Relaxed crystal structures

Ba4Zr5O8N4 (I4/mmm), relaxed in r2SCAN+rVV10:
{"group": "I4/mmm", "cell": {"a": 4.192, "c": 36.515}, "sites": [["Ba", "4e", 0, 0, 0.4432], ["Ba", "4e", 0, 0, 0.3325], ["Zr", "2a", 0, 0, 0], ["Zr", "4e", 0, 0, 0.1157], ["Zr", "4e", 0, 0, 0.2302], ["O", "4c", 0, 0.5, 0], ["O", "4e", 0, 0, 0.0574], ["O", "8g", 0, 0.5, 0.1145], ["N", "4e", 0, 0, 0.1759], ["N", "4d", 0, 0.5, 0.25]]}

BaLaScO4 (P4/nmm), relaxed in r2SCAN:
{"group": "P4/nmm", "origin": 2, "cell": {"a": 4.109, "c": 13.2}, "sites": [["La", "2c", 0.25, 0.25, 0.095], ["Ba", "2c", 0.25, 0.25, 0.3902], ["Sc", "2c", 0.25, 0.25, 0.7419], ["O", "2c", 0.25, 0.25, 0.5921], ["O", "2a", 0.75, 0.25, 0], ["O", "4f", 0.75, 0.25, 0.2313]]}

Ba3Zr3O6N2 (P4/mmm), relaxed in r2SCAN:
{"group": "P4/mmm", "cell": {"a": 4.187, "c": 12.884}, "sites": [["Ba", "1d", 0.5, 0.5, 0.5], ["Ba", "2h", 0.5, 0.5, 0.1588], ["Zr", "1a", 0, 0, 0], ["Zr", "2g", 0, 0, 0.3224], ["N", "2g", 0, 0, 0.1724], ["O", "2f", 0, 0.5, 0], ["O", "4i", 0, 0.5, 0.3606]]}

Ba2ZrO4 (P4/mmm), relaxed in r2SCAN+rVV10:
{"group": "P4/mmm", "cell": {"a": 4.163, "c": 13.624}, "sites": [["Ba", "1c", 0.5, 0.5, 0], ["Ba", "2h", 0.5, 0.5, 0.3013], ["Ba", "1b", 0, 0, 0.5], ["Zr", "2g", 0, 0, 0.1559], ["O", "1a", 0, 0, 0], ["O", "4i", 0, 0.5, 0.1547], ["O", "2g", 0, 0, 0.3098], ["O", "1d", 0.5, 0.5, 0.5]]}

Ba2ZrO4 (I4/mmm), relaxed in r2SCAN+rVV10:
{"group": "I4/mmm", "cell": {"a": 4.159, "c": 40.958}, "sites": [["Ba", "4e", 0, 0, 0.4489], ["Ba", "4e", 0, 0, 0.3485], ["Ba", "4e", 0, 0, 0.2181], ["Zr", "2a", 0, 0, 0], ["Zr", "4e", 0, 0, 0.1034], ["O", "4c", 0, 0.5, 0], ["O", "4e", 0, 0, 0.0514], ["O", "8g", 0, 0.5, 0.1028], ["O", "4e", 0, 0, 0.1546], ["O", "4e", 0, 0, 0.2829]]}

Ba3Zr3O6N2 (C2/m), relaxed in r2SCAN:
{"group": "C2/m", "cell": {"a": 35.109, "b": 4.18, "c": 6.018, "beta": 97.28}, "sites": [["Ba", "4i", 0.5426, 0, 0.28], ["Ba", "4i", 0.6267, 0, 0.8345], ["Ba", "4i", 0.7049, 0, 0.4055], ["Zr", "4i", 0.0426, 0, 0.78], ["Zr", "4i", 0.1282, 0, 0.335], ["Zr", "4i", 0.214, 0, 0.9219], ["O", "2a", 0, 0, 0], ["O", "2c", 0, 0, 0.5], ["O", "4i", 0.5427, 0, 0.7833], ["O", "4i", 0.6272, 0, 0.3557], ["O", "4i", 0.0847, 0, 0.0664], ["O", "4i", 0.086, 0, 0.5711], ["O", "4i", 0.1742, 0, 0.6173], ["N", "4i", 0.1733, 0, 0.1284], ["N", "4i", 0.7308, 0, 0.8571]]}

Ba3Zr3O6N2 (C2/m), relaxed in r2SCAN+rVV10:
{"group": "C2/m", "cell": {"a": 34.995, "b": 4.167, "c": 5.998, "beta": 97.21}, "sites": [["Ba", "4i", 0.5427, 0, 0.2804], ["Ba", "4i", 0.6268, 0, 0.8342], ["Ba", "4i", 0.7052, 0, 0.4028], ["Zr", "4i", 0.0426, 0, 0.7799], ["Zr", "4i", 0.1282, 0, 0.3347], ["Zr", "4i", 0.2141, 0, 0.9197], ["O", "2a", 0, 0, 0], ["O", "2c", 0, 0, 0.5], ["O", "4i", 0.5427, 0, 0.7826], ["O", "4i", 0.6272, 0, 0.355], ["O", "4i", 0.0846, 0, 0.0661], ["O", "4i", 0.0861, 0, 0.5705], ["O", "4i", 0.1743, 0, 0.6156], ["N", "4i", 0.1732, 0, 0.126], ["N", "4i", 0.7311, 0, 0.8547]]}
